Relaxed point defects in Zn2SiO4 (Pbca)

Each is one defect in a periodic cell, named by the atoms that it adds and removes. Nearby atoms may have rearranged, and its site needn't be the most stable one. Unless it was free, the lattice is the bulk crystal's, which may come from another functional.

One Si vacancy (O64Si15Zn32, charge +3, atomic moments summing to 0.9 μB), loosely relaxed in r2SCAN:
111
Lattice="-6.1082 0 -9.6774 -6.1082 0 9.6774 -6.1082 10.9045 0" pbc="T T T"
Si -11.38 9.553 -8.509
Zn -9.485 7.182 -7.776
O -11.183 8.167 -7.634
O -9.759 5.297 -7.445
O -11.591 10.766 -7.427
O -7.148 2.739 -6.93
Zn -8.836 1.719 -6.624
Si -6.969 4.101 -6.046
Zn -10.125 4.725 -5.629
Zn -11.281 10.218 -5.6
O -8.228 4.433 -5.076
O -13.132 9.777 -5.051
O -5.655 4.015 -5.046
O -9.63 9.432 -5.004
O -8.659 1.505 -4.653
O -12.659 6.953 -4.703
O -5.22 1.131 -4.559
O -10.063 6.536 -4.646
Zn -8.257 6.161 -4.088
Zn -7.09 0.575 -4.029
Si -3.835 1.342 -3.703
Si -9.981 1.381 -3.706
Si -11.361 6.842 -3.718
Zn -5.883 3.206 -3.336
Zn -11.863 3.691 -3.054
Zn -15.431 9.264 -3.075
Zn -9.524 9.186 -3.041
O -10.19 2.73 -2.787
O -4.06 2.735 -2.833
O -11.17 8.158 -2.757
O -11.694 5.609 -2.679
O -9.729 0.174 -2.625
O -3.59 0.16 -2.613
O -8.431 5.559 -2.272
O -6.7 0.099 -2.197
O -8.104 8.132 -2.155
O -7.162 2.663 -2.072
O -14.227 8.162 -2.088
Zn -8.825 3.698 -1.806
Zn -12.519 9.134 -1.746
Zn -6.688 9.359 -1.679
Si -14.435 6.821 -1.163
Si -8.293 6.793 -1.207
Si -6.953 1.315 -1.126
Zn -10.114 0.698 -0.785
Zn -3.986 0.715 -0.79
Zn -11.266 6.132 -0.839
Zn -5.152 6.335 -0.434
O -13.118 6.475 -0.283
O -8.256 1.052 -0.192
O -2.137 1.12 -0.206
O -11.742 1.528 -0.157
O -5.642 1.485 -0.176
O -7.006 6.516 -0.246
O -9.6 6.891 -0.249
O -15.662 7.005 -0.109
O -8.698 3.936 0.159
O -2.596 3.97 0.178
O -11.284 4.362 0.185
O -5.162 4.429 0.177
O -12.676 9.367 0.205
O -6.617 9.439 0.244
O -16.218 9.827 0.191
O -10.069 9.838 0.184
Zn -13.135 4.693 0.717
Zn -7.03 4.656 0.74
Zn -14.353 10.145 0.736
Zn -8.254 10.277 0.832
Si -9.992 4.109 1.13
Si -11.351 9.547 1.142
Si -3.89 4.087 1.157
Zn -9.433 7.167 1.709
Zn -11.866 1.733 1.805
Zn -5.733 1.693 1.803
O -11.103 8.182 2.039
O -4.092 2.742 2.082
O -10.185 2.804 2.173
O -9.767 5.316 2.221
O -11.601 10.727 2.242
O -12.798 5.301 2.568
O -6.697 5.273 2.563
O -14.643 10.65 2.589
O -7.149 2.708 2.718
O -8.112 8.166 2.725
O -8.609 10.733 2.67
Zn -12.516 7.159 2.76
Zn -8.769 1.618 2.946
O -14.206 8.078 2.922
Zn -6.452 7.156 3
Si -6.938 4.058 3.624
Si -14.407 9.506 3.732
Si -8.324 9.481 3.683
Zn -10.038 4.258 3.864
Zn -11.249 10.168 4.071
O -5.676 3.961 4.648
O -8.26 4.379 4.574
O -9.622 9.272 4.672
O -13.109 9.8 4.669
O -5.155 1.068 5.019
O -8.685 1.473 4.951
O -12.522 6.991 5.105
Zn -7.008 0.718 5.575
Zn -7.887 5.869 5.768
O -11.634 6.324 5.756
O -11.254 8.465 7.006
O -11.082 7.174 7.119
O -6.682 0.264 7.442
O -8.736 5.629 7.432
O -7.149 2.81 7.642
Zn -8.887 3.707 7.923
Si -6.944 1.451 8.548
